Relaxed structures from a DFT study of interstitial Na at the C core of the basal 90° Shockley partial in SiC (P63mc)

They can include metastable forms and reference structures, such as a clean host or a free molecule. Learned potentials proposed many of the starting structures, and made any amorphous part.

The defect in the dipole's cell (C448NaSi448, charge +1), relaxed in r2SCAN:
897
Lattice="19.5527 -20.1928 -1.5565 17.7566 20.1928 1.5522 0 0 12.3107" pbc="T T T"
Si 8.969 -2.398 -0.186
C 8.887 -5.504 -0.067
C 17.575 -17.965 -0.012
Si 19.363 -17.341 -0.006
C 19.452 -15.449 -0.008
Si 15.938 -14.794 -0.01
Si 21.239 -14.822 -0.008
C 15.97 -12.904 -0.011
C 21.282 -12.921 -0.011
Si 14.206 -12.275 -0.012
Si 19.51 -12.287 -0.011
Si 24.849 -12.305 -0.016
C 14.205 -10.4 -0.013
C 19.521 -10.395 -0.011
C 24.864 -10.397 -0.012
Si 12.43 -9.79 -0.015
Si 17.743 -9.766 -0.011
Si 23.083 -9.754 -0.011
Si 28.433 -9.758 -0.014
C 12.412 -7.915 -0.022
C 17.722 -7.873 -0.011
C 23.076 -7.844 -0.009
C 28.442 -7.831 -0.008
Si 8.882 -7.356 -0.037
Si 14.172 -7.284 -0.014
Si 19.492 -7.242 -0.01
Si 24.858 -7.197 -0.008
Si 30.234 -7.204 -0.016
C 14.131 -5.404 -0.012
C 19.439 -5.351 -0.009
C 24.83 -5.286 -0.003
C 30.259 -5.288 -0.02
Si 10.643 -4.89 -0.023
Si 5.398 -4.825 -0.018
Si 15.878 -4.75 -0.009
Si 21.205 -4.707 -0.009
Si 32.079 -4.689 -0.011
Si 26.619 -4.618 0.031
C 10.65 -3.055 -0.015
C 5.472 -2.939 -0.011
C 15.778 -2.857 -0.004
C 21.091 -2.811 -0.012
C 32.161 -2.783 -0.016
Si 13.995 -2.256 -0.002
Si 3.771 -2.245 0.016
Si 19.275 -2.199 -0.006
Si 24.645 -2.116 0.012
Si 30.373 -2.107 -0.028
C 13.794 -0.363 0.018
C 19.068 -0.313 -0.003
C 36.003 -0.304 -0.004
C 26.565 -2.684 0.092
C 4.021 -0.349 0.084
Si 12 0.232 0.069
Si 5.872 0.241 0.153
Si 27.172 0.538 0.37
Si 9.404 0.211 1.206
C 8.064 -3.03 1.358
Si 25.083 0.535 1.403
C 8.967 2.102 1.421
C 20.224 -17.98 1.537
Si 22.029 -17.36 1.542
C 22.116 -15.465 1.533
C 16.805 -15.432 1.528
Si 18.581 -14.807 1.529
Si 23.913 -14.848 1.527
C 13.326 -12.881 1.528
C 18.622 -12.911 1.528
C 23.952 -12.938 1.525
Si 16.856 -12.281 1.527
Si 22.176 -12.293 1.528
C 11.55 -10.409 1.525
C 16.86 -10.397 1.526
C 22.19 -10.394 1.528
C 27.54 -10.407 1.525
Si 9.773 -9.809 1.522
Si 15.085 -9.776 1.526
Si 20.408 -9.762 1.528
Si 25.759 -9.752 1.527
C 9.765 -7.943 1.508
C 15.064 -7.892 1.523
C 20.392 -7.862 1.529
C 25.762 -7.832 1.53
Si 11.53 -7.327 1.523
Si 16.826 -7.257 1.527
Si 22.168 -7.225 1.53
Si 27.548 -7.186 1.536
C 6.253 -5.46 1.516
C 11.509 -5.463 1.525
C 16.774 -5.371 1.529
C 22.121 -5.331 1.531
C 27.557 -5.268 1.547
Si 8.024 -4.883 1.454
Si 13.243 -4.788 1.525
Si 18.53 -4.727 1.53
Si 23.894 -4.676 1.534
Si 29.384 -4.655 1.533
C 2.877 -2.875 1.545
C 13.168 -2.894 1.535
C 18.417 -2.833 1.532
C 23.779 -2.782 1.535
C 29.454 -2.759 1.534
Si 6.361 -2.367 1.526
Si 11.396 -2.312 1.52
Si 16.617 -2.218 1.538
Si 21.944 -2.175 1.532
Si 33.113 -2.173 1.528
C 21.7 -0.293 1.53
C 33.356 -0.28 1.502
Si 19.905 0.328 1.539
Si 35.154 0.337 1.526
Si 29.925 0.395 1.525
C 19.732 2.221 1.541
Si 10.754 2.766 1.529
Si 16.167 2.824 1.546
Si 21.476 2.866 1.539
Si 31.856 2.895 1.544
C 5.244 4.699 1.542
C 10.69 4.665 1.535
C 16.074 4.714 1.543
C 21.4 4.75 1.545
C 31.92 4.781 1.543
Si 7.049 5.319 1.519
Si 12.475 5.322 1.542
Si 17.846 5.357 1.543
Si 28.427 5.459 1.548
C 7.075 7.235 1.532
C 12.446 7.229 1.541
C 17.801 7.251 1.543
C 23.12 7.283 1.547
C 28.427 7.323 1.542
Si 10.656 7.86 1.542
Si 16.017 7.873 1.544
Si 21.344 7.887 1.544
Si 26.652 7.915 1.547
C 10.658 9.775 1.544
C 16.008 9.766 1.545
C 21.329 9.765 1.542
C 26.644 9.777 1.537
Si 14.23 10.405 1.545
Si 19.558 10.395 1.544
Si 24.868 10.381 1.539
C 14.25 12.309 1.548
C 19.569 12.285 1.545
C 24.865 12.25 1.534
Si 16.038 12.93 1.547
Si 21.343 12.894 1.542
C 16.092 14.824 1.55
C 21.381 14.775 1.544
Si 27.661 -2.092 1.608
C 11.155 -0.417 1.585
C 1.329 -0.318 1.557
C 16.4 -0.331 1.554
Si 3.127 0.303 1.579
Si 14.583 0.286 1.579
C 3.341 2.194 1.558
C 14.394 2.179 1.552
C 30.082 2.289 1.559
C 24.913 2.387 1.551
Si 5.164 2.8 1.556
Si 26.665 2.992 1.602
C 26.667 4.847 1.573
Si 23.151 5.404 1.551
Si 17.886 15.448 1.55
C 17.998 17.345 1.557
Si 16.249 17.994 1.553
C 28.155 -0.239 1.738
C 6.728 -0.528 1.758
C 8.263 -0.528 2.459
Si 8.802 -2.363 2.899
Si 8.882 -7.345 3.043
C 8.877 -5.482 3.015
Si 10.616 -4.835 3.045
C 10.572 -2.936 3.05
Si 24.686 -2.12 3.044
C 24.415 -0.237 3
C 30.817 -0.249 3.015
Si 22.562 0.36 3.048
Si 7.936 2.725 2.98
C 7.953 4.645 3.032
C 17.57 -17.964 3.067
Si 19.359 -17.34 3.072
C 19.449 -15.447 3.069
Si 15.948 -14.781 3.068
Si 21.236 -14.82 3.069
C 15.977 -12.896 3.067
C 21.281 -12.919 3.067
Si 14.208 -12.277 3.068
Si 19.509 -12.287 3.067
Si 24.853 -12.309 3.061
C 14.207 -10.403 3.066
C 19.52 -10.395 3.067
C 24.867 -10.399 3.065
Si 12.432 -9.795 3.063
Si 17.742 -9.767 3.066
Si 23.084 -9.755 3.067
Si 28.433 -9.757 3.066
C 12.419 -7.925 3.057
C 17.72 -7.874 3.066
C 23.077 -7.845 3.068
C 28.442 -7.83 3.075
Si 14.175 -7.285 3.06
Si 19.49 -7.242 3.067
Si 24.859 -7.199 3.069
Si 30.234 -7.204 3.077
C 14.134 -5.406 3.06
C 19.437 -5.352 3.069
C 24.833 -5.29 3.069
C 30.261 -5.289 3.085
Si 5.402 -4.824 3.064
Si 15.877 -4.748 3.067
Si 21.202 -4.709 3.069
Si 32.085 -4.696 3.075
Si 26.622 -4.62 3.076
C 5.487 -2.945 3.072
C 15.774 -2.853 3.073
C 21.084 -2.816 3.069
C 32.18 -2.802 3.079
C 26.573 -2.688 3.079
Si 3.774 -2.252 3.082
Si 13.986 -2.249 3.079
Si 19.27 -2.2 3.071
Si 30.41 -2.111 3.071
C 3.962 -0.352 3.114
C 13.706 -0.365 3.132
C 19.054 -0.315 3.07
C 35.992 -0.302 3.078
Si 0.49 0.321 3.098
Si 17.259 0.311 3.081
Si 32.559 0.361 3.053
C 6.063 2.129 3.073
C 11.668 2.121 3.087
C 17.08 2.204 3.08
C 22.359 2.246 3.08
C 32.708 2.256 3.077
C 27.527 2.378 3.148
Si 13.463 2.786 3.089
Si 18.835 2.844 3.077
Si 24.075 2.93 3.101
Si 34.481 2.872 3.078
Si 29.277 3 3.093
C 13.381 4.682 3.081
C 18.746 4.731 3.08
C 24.034 4.801 3.1
C 29.301 4.852 3.083
Si 9.758 5.286 3.07
Si 15.164 5.338 3.082
Si 20.506 5.374 3.082
Si 25.785 5.445 3.107
Si 31.07 5.437 3.082
C 9.758 7.211 3.078
C 15.124 7.24 3.082
C 20.465 7.262 3.082
C 25.771 7.312 3.09
Si 7.977 7.869 3.074
Si 13.336 7.864 3.083
Si 18.686 7.879 3.082
Si 23.996 7.903 3.085
Si 29.311 7.919 3.082
C 13.332 9.768 3.084
C 18.672 9.765 3.082
C 23.984 9.77 3.079
Si 11.554 10.422 3.083
Si 16.899 10.4 3.083
Si 22.211 10.388 3.081
C 11.568 12.344 3.086
C 16.917 12.297 3.085
C 22.215 12.269 3.08
Si 18.697 12.916 3.085
Si 23.988 12.863 3.073
Si 13.365 12.952 3.085
C 18.748 14.806 3.088
C 13.409 14.852 3.086
Si 20.531 15.423 3.086
Si 15.218 15.467 3.088
C 15.324 17.365 3.09
Si 18.9 17.977 3.098
Si 5.751 0.238 3.15
Si 11.831 0.221 3.177
Si 27.876 0.565 3.443
Si 8.324 0.213 4.269
Si 8.015 -4.879 4.55
C 8.048 -3.017 4.484
Si 29.968 0.541 4.473
C 8.794 2.078 4.507
C 20.224 -17.978 4.608
Si 22.027 -17.358 4.612
C 22.116 -15.464 4.606
C 16.803 -15.434 4.607
Si 18.581 -14.808 4.609
Si 23.914 -14.847 4.6
C 13.323 -12.888 4.607
C 18.622 -12.912 4.607
C 23.952 -12.938 4.6
Si 16.856 -12.281 4.607
Si 22.176 -12.294 4.604
C 11.55 -10.409 4.602
C 16.86 -10.397 4.606
C 22.191 -10.394 4.606
C 27.539 -10.409 4.602
Si 9.774 -9.81 4.597
Si 15.085 -9.775 4.604
Si 20.409 -9.761 4.606
Si 25.76 -9.752 4.605
C 9.766 -7.945 4.582
C 15.063 -7.89 4.602
C 20.394 -7.86 4.606
C 25.761 -7.83 4.609
Si 11.529 -7.325 4.587
Si 16.826 -7.257 4.604
Si 22.171 -7.223 4.607
Si 27.544 -7.177 4.614
C 6.253 -5.467 4.595
C 11.508 -5.458 4.578
C 16.774 -5.371 4.606
C 22.127 -5.326 4.607
C 27.534 -5.244 4.626
Si 13.251 -4.802 4.599
Si 18.53 -4.727 4.608
Si 23.905 -4.669 4.606
Si 29.338 -4.604 4.61
C 2.883 -2.868 4.621
C 13.186 -2.919 4.607
C 18.416 -2.834 4.61
C 23.813 -2.766 4.598
C 29.336 -2.631 4.606
Si 11.421 -2.372 4.617
Si 6.367 -2.307 4.606
Si 16.619 -2.219 4.612
Si 21.956 -2.173 4.601
Si 33.123 -2.174 4.61
C 1.351 -0.318 4.643
C 16.415 -0.331 4.619
C 21.701 -0.293 4.577
C 33.356 -0.282 4.608
Si 14.61 0.287 4.63
Si 19.904 0.328 4.597
Si 35.151 0.338 4.619
Si 25.123 0.387 4.6
C 3.361 2.188 4.638
C 14.409 2.18 4.619
C 19.727 2.22 4.614
C 24.961 2.285 4.632
C 30.14 2.391 4.622
Si 10.687 2.688 4.595
Si 5.193 2.784 4.632
Si 16.174 2.827 4.617
Si 21.47 2.866 4.616
Si 31.89 2.938 4.618
C 10.657 4.62 4.612
C 5.253 4.688 4.62
C 16.078 4.715 4.619
C 21.398 4.751 4.62
C 26.664 4.834 4.649
C 31.94 4.81 4.619
Si 7.059 5.299 4.593
Si 12.457 5.299 4.617
Si 17.848 5.358 4.619
Si 23.145 5.417 4.627
Si 28.427 5.448 4.631
C 7.079 7.223 4.608
C 12.437 7.217 4.619
C 17.802 7.252 4.62
C 23.117 7.291 4.624
C 28.427 7.317 4.623
Si 10.654 7.859 4.616
Si 16.018 7.873 4.62
Si 21.342 7.89 4.621
Si 26.653 7.914 4.626
C 10.658 9.774 4.62
C 16.008 9.766 4.621
C 21.327 9.766 4.62
C 26.644 9.775 4.615
Si 14.231 10.407 4.622
Si 19.557 10.396 4.621
Si 24.869 10.382 4.616
C 14.25 12.312 4.624
C 19.569 12.285 4.622
C 24.867 12.253 4.611
Si 16.038 12.931 4.624
Si 21.343 12.894 4.62
C 16.091 14.825 4.626
C 21.383 14.776 4.622
Si 17.886 15.45 4.627
C 17.996 17.348 4.634
Si 16.245 17.994 4.631
Si 27.381 -2.064 4.674
C 6.589 -0.408 4.689
Si 3.166 0.297 4.669
Si 26.671 2.973 4.675
C 11.037 -0.539 4.821
C 26.896 -0.233 4.799
C 9.491 -0.582 5.453
Si 8.969 -2.419 5.953
C 17.575 -17.965 6.143
Si 19.364 -17.341 6.148
C 19.453 -15.449 6.147
Si 15.938 -14.794 6.145
Si 21.239 -14.823 6.147
C 15.97 -12.904 6.145
C 21.283 -12.921 6.144
Si 14.206 -12.275 6.144
Si 19.511 -12.287 6.145
Si 24.85 -12.307 6.138
C 14.205 -10.4 6.142
C 19.521 -10.396 6.144
C 24.865 -10.398 6.143
Si 12.429 -9.791 6.14
Si 17.743 -9.766 6.144
Si 23.083 -9.755 6.144
Si 28.433 -9.758 6.141
C 12.412 -7.915 6.135
C 17.722 -7.873 6.143
C 23.076 -7.845 6.146
C 28.442 -7.831 6.148
Si 8.882 -7.357 6.118
Si 14.173 -7.285 6.141
Si 19.492 -7.242 6.145
Si 24.858 -7.198 6.147
Si 30.234 -7.204 6.139
C 8.888 -5.505 6.088
C 14.132 -5.406 6.143
C 19.439 -5.352 6.145
C 30.259 -5.288 6.135
Si 10.645 -4.894 6.132
Si 5.401 -4.82 6.131
Si 15.879 -4.752 6.146
Si 21.205 -4.707 6.145
Si 32.079 -4.689 6.145
C 10.655 -3.059 6.139
C 5.48 -2.932 6.132
C 21.092 -2.812 6.142
C 32.16 -2.783 6.14
Si 19.275 -2.199 6.146
Si 30.373 -2.107 6.127
C 19.069 -0.313 6.147
C 24.237 -0.262 6.103
C 30.639 -0.216 6.08
Si 22.496 0.35 6.128
Si 32.492 0.372 6.126
C 11.705 2.121 6.13
Si 7.945 2.728 6.091
Si 13.484 2.799 6.146
C 7.958 4.646 6.13
Si 9.759 5.29 6.143
Si 7.977 7.867 6.149
C 24.83 -5.286 6.152
Si 26.619 -4.618 6.187
C 15.78 -2.858 6.152
C 26.565 -2.684 6.247
Si 13.998 -2.259 6.152
Si 3.779 -2.243 6.164
Si 24.645 -2.116 6.167
C 13.8 -0.367 6.175
C 4.043 -0.348 6.227
C 36.004 -0.304 6.15
Si 12.008 0.228 6.21
Si 0.488 0.323 6.168
Si 17.264 0.311 6.155
C 6.094 2.139 6.189
C 17.079 2.204 6.158
C 22.35 2.246 6.151
C 32.696 2.257 6.156
C 27.516 2.354 6.227
Si 18.837 2.842 6.156
Si 24.07 2.934 6.154
Si 29.269 2.948 6.176
Si 34.477 2.869 6.16
C 13.389 4.69 6.156
C 18.747 4.73 6.158
C 24.031 4.803 6.158
C 29.294 4.821 6.169
Si 15.169 5.343 6.156
Si 20.507 5.373 6.16
Si 25.785 5.443 6.181
Si 31.063 5.426 6.16
C 9.759 7.212 6.154
C 15.127 7.242 6.158
C 20.466 7.262 6.16
C 25.771 7.31 6.167
Si 13.338 7.864 6.156
Si 18.687 7.879 6.159
Si 23.996 7.902 6.162
Si 29.311 7.92 6.159
C 13.335 9.766 6.159
C 18.672 9.765 6.16
C 23.984 9.769 6.157
Si 11.556 10.417 6.16
Si 16.899 10.4 6.16
Si 22.211 10.388 6.158
C 11.574 12.332 6.164
C 16.917 12.298 6.162
C 22.215 12.267 6.157
Si 13.368 12.95 6.165
Si 18.697 12.917 6.162
Si 23.988 12.86 6.151
C 13.415 14.848 6.168
C 18.749 14.808 6.164
Si 20.532 15.427 6.163
Si 15.221 15.466 6.167
C 15.33 17.364 6.17
Si 18.904 17.978 6.175
Si 5.912 0.241 6.274
Si 27.171 0.538 6.526
Si 9.356 0.146 7.22
C 8.063 -3.029 7.509
Si 8.024 -4.883 7.608
Si 25.082 0.535 7.559
C 8.977 2.084 7.559
Si 10.784 2.782 7.64
C 20.225 -17.981 7.69
Si 22.03 -17.362 7.694
C 22.117 -15.467 7.687
C 16.805 -15.432 7.683
Si 18.582 -14.807 7.684
Si 23.914 -14.849 7.681
C 13.326 -12.881 7.683
C 18.623 -12.912 7.683
C 23.953 -12.939 7.679
Si 16.856 -12.281 7.682
Si 22.176 -12.294 7.683
C 11.549 -10.409 7.681
C 16.86 -10.397 7.682
C 22.191 -10.394 7.683
C 27.54 -10.408 7.68
Si 9.773 -9.808 7.678
Si 15.085 -9.777 7.681
Si 20.408 -9.762 7.683
Si 25.759 -9.753 7.682
C 9.764 -7.942 7.665
C 15.064 -7.893 7.679
C 20.392 -7.862 7.684
C 25.762 -7.832 7.686
Si 11.53 -7.327 7.679
Si 16.827 -7.259 7.682
Si 22.168 -7.226 7.685
Si 27.548 -7.187 7.691
C 6.252 -5.459 7.668
C 11.509 -5.463 7.682
C 16.777 -5.374 7.683
C 22.121 -5.331 7.686
C 27.557 -5.268 7.703
Si 13.245 -4.793 7.68
Si 18.533 -4.729 7.684
Si 23.894 -4.676 7.689
Si 29.384 -4.655 7.689
C 2.879 -2.874 7.695
C 13.173 -2.898 7.692
C 18.422 -2.835 7.686
C 23.779 -2.782 7.69
C 29.454 -2.759 7.689
Si 6.355 -2.37 7.675
Si 11.4 -2.32 7.675
Si 16.627 -2.222 7.689
Si 21.944 -2.175 7.687
Si 33.113 -2.173 7.683
C 11.169 -0.415 7.737
C 1.332 -0.318 7.706
C 16.421 -0.333 7.703
C 21.699 -0.293 7.684
C 33.356 -0.281 7.657
Si 3.132 0.301 7.72
Si 14.624 0.288 7.708
Si 19.905 0.328 7.692
Si 35.155 0.337 7.68
Si 29.925 0.395 7.68
C 3.343 2.192 7.707
C 14.401 2.178 7.7
C 19.732 2.22 7.695
C 30.082 2.289 7.714
C 24.913 2.387 7.706
Si 5.165 2.798 7.699
Si 16.174 2.827 7.697
Si 21.476 2.865 7.694
Si 31.856 2.895 7.7
C 5.245 4.697 7.695
C 10.695 4.667 7.688
C 16.076 4.715 7.697
C 21.4 4.75 7.7
C 26.667 4.847 7.729
C 31.92 4.781 7.699
Si 7.05 5.314 7.665
Si 12.482 5.326 7.694
Si 17.848 5.358 7.697
Si 23.151 5.404 7.706
Si 28.427 5.458 7.703
C 7.076 7.231 7.684
C 12.447 7.231 7.697
C 17.802 7.252 7.698
C 23.12 7.283 7.702
C 28.427 7.323 7.698
Si 10.656 7.859 7.694
Si 16.018 7.874 7.697
Si 21.344 7.887 7.699
Si 26.652 7.915 7.703
C 10.658 9.773 7.699
C 16.008 9.767 7.699
C 21.329 9.765 7.697
C 26.644 9.777 7.693
Si 14.231 10.405 7.699
Si 19.558 10.395 7.698
Si 24.868 10.381 7.694
C 24.865 12.249 7.689
C 14.25 12.31 7.702
C 19.57 12.286 7.7
Si 16.039 12.93 7.702
Si 21.344 12.895 7.697
C 16.092 14.824 7.705
C 21.384 14.777 7.698
Si 17.886 15.448 7.705
C 17.998 17.345 7.711
Si 16.249 17.994 7.708
Si 27.661 -2.092 7.763
Si 26.664 2.992 7.757
C 6.717 -0.533 7.911
C 28.155 -0.239 7.893
C 8.226 -0.525 8.613
Si 8.789 -2.361 9.056
Si 7.888 2.739 9.146
C 17.571 -17.964 9.223
Si 19.36 -17.341 9.227
C 19.45 -15.448 9.224
Si 15.948 -14.781 9.223
Si 21.237 -14.822 9.224
C 15.977 -12.896 9.223
C 21.281 -12.92 9.222
Si 14.208 -12.277 9.223
Si 19.509 -12.287 9.223
Si 24.852 -12.308 9.216
C 14.207 -10.403 9.221
C 19.52 -10.396 9.223
C 24.866 -10.398 9.221
Si 12.433 -9.795 9.219
Si 17.742 -9.767 9.222
Si 23.083 -9.755 9.222
Si 28.432 -9.757 9.222
C 12.419 -7.925 9.213
C 17.721 -7.875 9.222
C 23.077 -7.845 9.223
C 28.441 -7.83 9.23
Si 8.881 -7.342 9.199
Si 14.175 -7.286 9.216
Si 19.491 -7.243 9.223
Si 24.859 -7.199 9.224
Si 30.234 -7.204 9.232
C 8.875 -5.478 9.172
C 14.137 -5.406 9.216
C 19.438 -5.353 9.225
C 24.833 -5.289 9.225
C 30.261 -5.289 9.24
Si 5.399 -4.829 9.217
Si 10.614 -4.832 9.201
Si 15.884 -4.755 9.223
Si 21.203 -4.709 9.225
Si 32.086 -4.696 9.23
Si 26.622 -4.62 9.231
C 5.481 -2.95 9.223
C 10.565 -2.93 9.205
C 15.79 -2.862 9.228
C 21.085 -2.816 9.225
C 32.18 -2.802 9.235
C 26.573 -2.688 9.234
Si 3.768 -2.255 9.234
Si 14.011 -2.279 9.232
Si 19.273 -2.201 9.227
Si 24.686 -2.12 9.199
Si 30.411 -2.111 9.226
C 19.058 -0.316 9.226
C 35.994 -0.302 9.232
C 24.414 -0.237 9.156
C 30.818 -0.249 9.171
Si 0.492 0.32 9.25
Si 17.267 0.312 9.237
Si 22.561 0.36 9.203
Si 32.56 0.361 9.208
C 6.043 2.124 9.228
C 17.081 2.205 9.235
C 22.359 2.246 9.236
C 32.708 2.256 9.233
Si 13.496 2.806 9.244
Si 18.837 2.845 9.233
Si 34.482 2.871 9.233
Si 29.277 3 9.249
C 7.95 4.647 9.186
C 13.392 4.694 9.237
C 18.747 4.731 9.235
C 29.3 4.852 9.238
Si 9.758 5.286 9.22
Si 15.173 5.346 9.237
Si 20.507 5.375 9.237
Si 31.07 5.437 9.237
C 9.758 7.208 9.232
C 15.128 7.245 9.237
C 20.466 7.263 9.237
C 25.771 7.312 9.246
Si 7.976 7.867 9.227
Si 13.339 7.868 9.237
Si 18.687 7.88 9.237
Si 23.996 7.903 9.241
Si 29.311 7.919 9.237
C 13.333 9.77 9.239
C 18.672 9.765 9.237
C 23.983 9.77 9.234
Si 11.554 10.422 9.238
Si 16.899 10.401 9.238
Si 22.211 10.388 9.236
C 11.568 12.344 9.241
C 16.917 12.298 9.24
C 22.215 12.269 9.235
Si 18.697 12.917 9.239
Si 23.988 12.864 9.227
Si 13.365 12.952 9.24
C 18.748 14.806 9.242
C 13.409 14.852 9.241
Si 20.531 15.423 9.239
Si 15.218 15.467 9.243
C 15.324 17.365 9.245
Si 18.901 17.977 9.249
C 3.944 -0.354 9.264
C 13.803 -0.39 9.277
Si 5.72 0.234 9.288
Si 12.042 0.175 9.297
C 11.723 2.131 9.252
C 27.527 2.378 9.304
Si 24.075 2.93 9.256
C 24.033 4.801 9.256
Si 25.785 5.445 9.262
Na 9.904 0.879 9.354
Si 27.876 0.565 9.599
C 8.042 -3.004 10.65
Si 8.153 0.174 10.578
Si 29.968 0.541 10.628
C 9.765 -7.944 10.737
Si 11.529 -7.323 10.742
C 11.507 -5.455 10.733
Si 8.014 -4.873 10.709
C 21.7 -0.293 10.734
C 8.719 2.104 10.707
C 20.223 -17.979 10.765
Si 22.026 -17.358 10.772
C 22.115 -15.464 10.762
C 16.803 -15.434 10.762
Si 18.581 -14.809 10.764
Si 23.913 -14.847 10.758
C 13.323 -12.888 10.762
C 18.622 -12.913 10.762
C 23.952 -12.937 10.756
Si 16.856 -12.281 10.763
Si 22.176 -12.294 10.76
C 11.55 -10.409 10.757
C 16.86 -10.397 10.762
C 22.191 -10.394 10.761
C 27.538 -10.408 10.757
Si 9.774 -9.809 10.752
Si 15.085 -9.775 10.759
Si 20.409 -9.761 10.761
Si 25.759 -9.751 10.76
C 15.063 -7.89 10.758
C 20.394 -7.86 10.762
C 25.761 -7.829 10.764
Si 16.827 -7.259 10.761
Si 22.171 -7.223 10.762
Si 27.544 -7.177 10.769
C 6.251 -5.464 10.752
C 16.776 -5.373 10.763
C 22.127 -5.326 10.763
C 27.534 -5.244 10.781
Si 13.25 -4.801 10.755
Si 18.532 -4.729 10.764
Si 23.905 -4.669 10.762
Si 29.338 -4.604 10.765
C 2.881 -2.869 10.778
C 13.186 -2.915 10.759
C 18.42 -2.835 10.767
C 23.813 -2.766 10.754
C 29.336 -2.631 10.761
Si 11.415 -2.37 10.775
Si 6.342 -2.337 10.768
Si 16.626 -2.221 10.771
Si 21.956 -2.173 10.757
Si 33.124 -2.174 10.765
Si 27.381 -2.064 10.829
C 1.346 -0.319 10.799
C 16.43 -0.332 10.779
C 33.357 -0.282 10.763
Si 3.157 0.296 10.826
Si 14.641 0.291 10.806
Si 19.903 0.328 10.756
Si 35.153 0.337 10.774
Si 25.122 0.387 10.755
C 3.355 2.186 10.795
C 14.416 2.182 10.78
C 19.727 2.22 10.771
C 24.96 2.285 10.788
C 30.141 2.391 10.777
Si 5.181 2.784 10.793
Si 10.746 2.761 10.814
Si 16.182 2.83 10.777
Si 21.469 2.865 10.772
Si 31.89 2.938 10.774
Si 26.671 2.973 10.831
C 10.664 4.648 10.774
C 5.252 4.687 10.776
C 16.081 4.717 10.775
C 21.397 4.751 10.776
C 26.664 4.834 10.804
C 31.94 4.81 10.775
Si 7.056 5.303 10.752
Si 12.473 5.316 10.775
Si 17.85 5.36 10.775
Si 23.145 5.417 10.782
Si 28.427 5.448 10.787
C 7.079 7.225 10.763
C 12.441 7.225 10.774
C 17.803 7.253 10.776
C 23.116 7.291 10.779
C 28.427 7.317 10.778
Si 10.654 7.86 10.772
Si 16.02 7.875 10.776
Si 21.342 7.89 10.777
Si 26.652 7.914 10.781
C 10.658 9.774 10.775
C 16.008 9.768 10.777
C 21.327 9.767 10.775
C 26.644 9.775 10.77
Si 14.231 10.408 10.777
Si 19.557 10.396 10.776
Si 24.869 10.383 10.772
C 14.25 12.313 10.779
C 19.568 12.285 10.778
C 24.866 12.255 10.766
Si 16.039 12.931 10.779
Si 21.342 12.893 10.775
C 16.092 14.825 10.781
C 21.381 14.775 10.776
Si 17.886 15.45 10.782
C 17.997 17.348 10.788
Si 16.246 17.994 10.786
C 6.482 -0.44 10.864
C 11.063 -0.534 10.975
C 26.896 -0.233 10.954
C 9.459 -0.552 11.667
C 30.64 -0.216 12.235
C 24.237 -0.262 12.259
Si 0.487 0.322 12.326
Si 17.261 0.311 12.323
Si 22.496 0.35 12.284
Si 32.493 0.372 12.281
C 11.708 2.132 12.318
C 17.079 2.204 12.318
C 22.35 2.246 12.306
C 32.696 2.257 12.311
Si 7.923 2.747 12.28
Si 13.489 2.802 12.315
Si 18.837 2.842 12.314
Si 24.07 2.934 12.309
Si 29.269 2.948 12.331
Si 34.477 2.868 12.315
C 7.951 4.659 12.294
C 13.391 4.693 12.312
C 18.747 4.73 12.315
C 24.031 4.803 12.314
C 29.294 4.821 12.324
Si 9.755 5.299 12.314
Si 15.171 5.344 12.313
Si 20.507 5.373 12.316
Si 25.785 5.443 12.336
Si 31.063 5.426 12.315
C 9.758 7.217 12.311
C 15.128 7.243 12.314
C 20.466 7.262 12.316
C 25.771 7.31 12.322
Si 7.975 7.869 12.306
Si 13.339 7.866 12.314
Si 18.687 7.879 12.316
Si 23.995 7.902 12.318
Si 29.311 7.92 12.315
C 13.335 9.768 12.315
C 18.672 9.765 12.316
C 23.984 9.77 12.312
Si 11.556 10.417 12.316
Si 16.899 10.4 12.317
Si 22.211 10.388 12.313
C 11.574 12.333 12.319
C 16.916 12.298 12.318
C 22.215 12.268 12.313
Si 13.368 12.95 12.32
Si 18.697 12.917 12.317
Si 23.988 12.861 12.307
C 13.415 14.848 12.323
C 18.748 14.807 12.32
Si 20.532 15.425 12.319
Si 15.221 15.466 12.322
C 15.33 17.364 12.325
Si 18.902 17.977 12.331
C 6.077 2.138 12.352
C 27.516 2.354 12.382
